Relaxed structures from a DFT study of the etch step *ReO2 + *O → ReO3(g) (the Re is an adatom, and takes O from the terrace) on Re(0001) with 1.0 O per nm² on its terrace

They can include metastable forms and reference structures, such as a clean host or a free molecule. Learned potentials proposed many of the starting structures, and made any amorphous part.

A slab (3 O and 65 Re atoms), relaxed in r2SCAN+rVV10 with the first 32 atoms held:
68
Lattice="11.006 0 0 -5.503 9.5315 0 0 0 22.5" pbc="T T F"
Re 0 1.589 6
Re 2.752 1.589 6
Re 5.503 1.589 6
Re 8.255 1.589 6
Re -1.376 3.971 6
Re 1.376 3.971 6
Re 4.127 3.971 6
Re 6.879 3.971 6
Re -2.752 6.354 6
Re 0 6.354 6
Re 2.752 6.354 6
Re 5.503 6.354 6
Re -4.127 8.737 6
Re -1.376 8.737 6
Re 1.376 8.737 6
Re 4.127 8.737 6
Re 1.376 0.794 8.226
Re 4.127 0.794 8.226
Re 6.879 0.794 8.226
Re 9.63 0.794 8.226
Re 0 3.177 8.226
Re 2.752 3.177 8.226
Re 5.503 3.177 8.226
Re 8.255 3.177 8.226
Re -1.376 5.56 8.226
Re 1.376 5.56 8.226
Re 4.127 5.56 8.226
Re 6.879 5.56 8.226
Re -2.752 7.943 8.226
Re 0 7.943 8.226
Re 2.752 7.943 8.226
Re 5.503 7.943 8.226
Re 0 6.36 10.441
Re 5.513 6.369 10.435
Re -0.005 1.577 10.492
Re 2.748 1.585 10.534
Re 5.501 1.574 10.486
Re 8.26 1.589 10.511
Re 1.406 3.947 10.54
Re -1.373 3.966 10.505
Re 4.095 3.952 10.522
Re 6.88 3.974 10.499
Re -2.753 6.359 10.518
Re -4.128 8.745 10.502
Re -1.374 8.745 10.498
Re 4.111 8.733 10.535
Re 2.741 6.381 10.56
Re 1.384 8.735 10.572
Re 1.37 0.804 12.615
Re 4.075 0.827 12.591
Re 9.663 0.804 12.591
Re 6.861 0.852 12.642
Re 5.496 3.144 12.562
Re -0.002 3.169 12.583
Re 8.258 3.167 12.601
Re -1.404 5.543 12.592
Re 1.241 5.527 12.613
Re 4.249 5.544 12.564
Re 6.9 5.543 12.6
Re -0.064 7.916 12.635
Re 5.528 7.939 12.573
Re -2.749 7.97 12.605
Re 2.823 7.916 12.818
Re 2.776 3.161 12.999
O 1.257 8.8 13.821
Re 2.794 5.532 14.518
O 2.785 3.705 14.92
O 2.996 7.236 14.986

A slab (3 O and 65 Re atoms), relaxed in r2SCAN+rVV10 with the first 32 atoms held:
68
Lattice="11.006 0 0 -5.503 9.5315 0 0 0 22.5" pbc="T T F"
Re 0 1.589 6
Re 2.752 1.589 6
Re 5.503 1.589 6
Re 8.255 1.589 6
Re -1.376 3.971 6
Re 1.376 3.971 6
Re 4.127 3.971 6
Re 6.879 3.971 6
Re -2.752 6.354 6
Re 0 6.354 6
Re 2.752 6.354 6
Re 5.503 6.354 6
Re -4.127 8.737 6
Re -1.376 8.737 6
Re 1.376 8.737 6
Re 4.127 8.737 6
Re 1.376 0.794 8.226
Re 4.127 0.794 8.226
Re 6.879 0.794 8.226
Re 9.63 0.794 8.226
Re 0 3.177 8.226
Re 2.752 3.177 8.226
Re 5.503 3.177 8.226
Re 8.255 3.177 8.226
Re -1.376 5.56 8.226
Re 1.376 5.56 8.226
Re 4.127 5.56 8.226
Re 6.879 5.56 8.226
Re -2.752 7.943 8.226
Re 0 7.943 8.226
Re 2.752 7.943 8.226
Re 5.503 7.943 8.226
Re -0.003 1.58 10.504
Re 2.752 1.586 10.52
Re 5.501 1.582 10.496
Re 8.259 1.592 10.515
Re -1.373 3.97 10.509
Re 1.403 3.955 10.548
Re 4.105 3.969 10.537
Re 6.881 3.978 10.503
Re -2.754 6.358 10.511
Re 0.004 6.356 10.467
Re 2.742 6.353 10.548
Re 5.507 6.361 10.476
Re -4.126 8.742 10.5
Re -1.373 8.741 10.501
Re 4.122 8.746 10.514
Re 1.377 8.741 10.557
Re 1.371 0.779 12.6
Re 4.092 0.808 12.581
Re 9.669 0.813 12.59
Re 6.875 0.856 12.644
Re -0.009 3.182 12.586
Re 5.497 3.17 12.565
Re 8.254 3.172 12.6
Re -1.393 5.553 12.59
Re 6.891 5.55 12.603
Re -0.044 7.913 12.644
Re 5.516 7.941 12.585
Re -2.748 7.955 12.6
Re 1.29 5.538 12.655
Re 4.198 5.588 12.655
Re 2.813 7.935 12.672
Re 2.771 3.135 12.843
O 1.365 8.759 13.8
Re 2.745 5.269 14.678
O 2.746 3.454 14.866
O 2.705 6.532 15.826

A slab (3 O and 65 Re atoms), relaxed in r2SCAN+rVV10 with the first 32 atoms held:
68
Lattice="11.006 0 0 -5.503 9.5315 0 0 0 22.5" pbc="T T F"
Re 0 1.589 6
Re 2.752 1.589 6
Re 5.503 1.589 6
Re 8.255 1.589 6
Re -1.376 3.971 6
Re 1.376 3.971 6
Re 4.127 3.971 6
Re 6.879 3.971 6
Re -2.752 6.354 6
Re 0 6.354 6
Re 2.752 6.354 6
Re 5.503 6.354 6
Re -4.127 8.737 6
Re -1.376 8.737 6
Re 1.376 8.737 6
Re 4.127 8.737 6
Re 1.376 0.794 8.226
Re 4.127 0.794 8.226
Re 6.879 0.794 8.226
Re 9.63 0.794 8.226
Re 0 3.177 8.226
Re 2.752 3.177 8.226
Re 5.503 3.177 8.226
Re 8.255 3.177 8.226
Re -1.376 5.56 8.226
Re 1.376 5.56 8.226
Re 4.127 5.56 8.226
Re 6.879 5.56 8.226
Re -2.752 7.943 8.226
Re 0 7.943 8.226
Re 2.752 7.943 8.226
Re 5.503 7.943 8.226
Re -0.001 1.588 10.524
Re 2.756 1.575 10.499
Re 5.498 1.575 10.499
Re 8.256 1.588 10.524
Re -1.376 3.977 10.51
Re 1.38 3.97 10.488
Re 6.874 3.97 10.488
Re -2.748 6.354 10.512
Re -0.003 6.354 10.511
Re 2.76 6.35 10.496
Re 5.494 6.35 10.496
Re -4.126 8.742 10.489
Re 1.374 8.742 10.489
Re 4.127 8.741 10.51
Re 4.127 3.987 10.622
Re -1.376 8.726 10.555
Re 1.335 0.805 12.586
Re 6.92 0.806 12.585
Re 9.63 0.777 12.62
Re 4.127 0.856 12.646
Re -0.007 3.181 12.608
Re 8.262 3.181 12.608
Re -1.376 5.521 12.598
Re 1.371 5.547 12.564
Re 6.884 5.547 12.564
Re 2.745 7.953 12.577
Re 5.51 7.953 12.577
Re 2.687 3.134 12.693
Re 5.567 3.134 12.694
Re -2.809 7.927 12.65
Re 0.058 7.927 12.65
Re 4.127 5.632 12.769
O -1.376 8.737 13.801
Re 4.126 3.558 14.699
O 4.128 5.368 14.813
O 4.132 2.337 15.896

A molecule (3 O and 1 Re atoms, net moment 1 μB), relaxed in r2SCAN+rVV10:
4
pbc="F F F"
Re 0 -0.012 -0.316
O 1.424 -0.819 0.138
O 0.001 1.648 0.044
O -1.426 -0.817 0.135

A slab (3 O and 65 Re atoms), relaxed in r2SCAN+rVV10 with the first 32 atoms held:
68
Lattice="11.006 0 0 -5.503 9.5315 0 0 0 22.5" pbc="T T F"
Re 0 1.589 6
Re 2.752 1.589 6
Re 5.503 1.589 6
Re 8.255 1.589 6
Re -1.376 3.971 6
Re 1.376 3.971 6
Re 4.127 3.971 6
Re 6.879 3.971 6
Re -2.752 6.354 6
Re 0 6.354 6
Re 2.752 6.354 6
Re 5.503 6.354 6
Re -4.127 8.737 6
Re -1.376 8.737 6
Re 1.376 8.737 6
Re 4.127 8.737 6
Re 1.376 0.794 8.226
Re 4.127 0.794 8.226
Re 6.879 0.794 8.226
Re 9.63 0.794 8.226
Re 0 3.177 8.226
Re 2.752 3.177 8.226
Re 5.503 3.177 8.226
Re 8.255 3.177 8.226
Re -1.376 5.56 8.226
Re 1.376 5.56 8.226
Re 4.127 5.56 8.226
Re 6.879 5.56 8.226
Re -2.752 7.943 8.226
Re 0 7.943 8.226
Re 2.752 7.943 8.226
Re 5.503 7.943 8.226
Re -0.001 1.589 10.505
Re 2.751 1.587 10.515
Re 5.502 1.584 10.508
Re 8.254 1.59 10.521
Re -1.377 3.972 10.521
Re 1.377 3.983 10.512
Re 4.13 3.965 10.501
Re 6.884 3.969 10.525
Re -2.748 6.357 10.508
Re 0.004 6.351 10.509
Re 5.51 6.356 10.501
Re -4.127 8.739 10.515
Re -1.38 8.74 10.508
Re 1.381 8.736 10.509
Re 4.117 8.731 10.512
Re 2.755 6.352 10.616
Re 1.375 0.795 12.608
Re 4.129 0.796 12.608
Re 6.867 0.815 12.597
Re 9.642 0.807 12.588
Re -0.005 3.16 12.588
Re 2.771 3.17 12.579
Re 5.505 3.181 12.606
Re 8.255 3.177 12.613
Re -1.4 5.56 12.597
Re 6.877 5.557 12.606
Re -2.752 7.94 12.608
Re -0.01 7.949 12.578
Re 5.519 7.929 12.579
Re 1.316 5.534 12.707
Re 4.17 5.536 12.711
Re 2.744 8.008 12.706
O 1.421 5.431 14.811
O 2.887 7.965 14.811
Re 3.053 6.178 14.882
O 4.065 5.591 16.123

A slab (3 O and 65 Re atoms), relaxed in r2SCAN+rVV10 with the first 32 atoms held:
68
Lattice="11.006 0 0 -5.503 9.5315 0 0 0 22.5" pbc="T T F"
Re 0 1.589 6
Re 2.752 1.589 6
Re 5.503 1.589 6
Re 8.255 1.589 6
Re -1.376 3.971 6
Re 1.376 3.971 6
Re 4.127 3.971 6
Re 6.879 3.971 6
Re -2.752 6.354 6
Re 0 6.354 6
Re 2.752 6.354 6
Re 5.503 6.354 6
Re -4.127 8.737 6
Re -1.376 8.737 6
Re 1.376 8.737 6
Re 4.127 8.737 6
Re 1.376 0.794 8.226
Re 4.127 0.794 8.226
Re 6.879 0.794 8.226
Re 9.63 0.794 8.226
Re 0 3.177 8.226
Re 2.752 3.177 8.226
Re 5.503 3.177 8.226
Re 8.255 3.177 8.226
Re -1.376 5.56 8.226
Re 1.376 5.56 8.226
Re 4.127 5.56 8.226
Re 6.879 5.56 8.226
Re -2.752 7.943 8.226
Re 0 7.943 8.226
Re 2.752 7.943 8.226
Re 5.503 7.943 8.226
Re -0.006 1.586 10.506
Re 2.751 1.606 10.507
Re 5.509 1.586 10.506
Re 8.255 1.589 10.524
Re -1.381 3.968 10.506
Re 6.884 3.968 10.506
Re 0.015 6.346 10.507
Re 5.488 6.346 10.507
Re -2.752 6.353 10.506
Re -4.128 8.738 10.506
Re -1.375 8.738 10.506
Re 1.376 8.743 10.506
Re 4.127 8.743 10.506
Re 1.384 3.976 10.565
Re 4.119 3.976 10.565
Re 2.751 6.345 10.565
Re 1.372 0.784 12.584
Re 4.131 0.784 12.584
Re 6.876 0.793 12.603
Re 9.633 0.793 12.603
Re -0.032 3.159 12.576
Re 5.535 3.159 12.576
Re 8.255 3.181 12.603
Re -1.386 5.562 12.584
Re 6.889 5.562 12.584
Re -2.752 7.943 12.609
Re -0.007 7.951 12.584
Re 2.751 7.98 12.576
Re 5.51 7.951 12.584
Re 2.751 3.112 12.767
Re 1.319 5.593 12.766
Re 4.184 5.593 12.766
Re 2.752 4.766 14.744
O 2.752 2.979 14.915
O 1.204 5.66 14.917
O 4.299 5.66 14.916
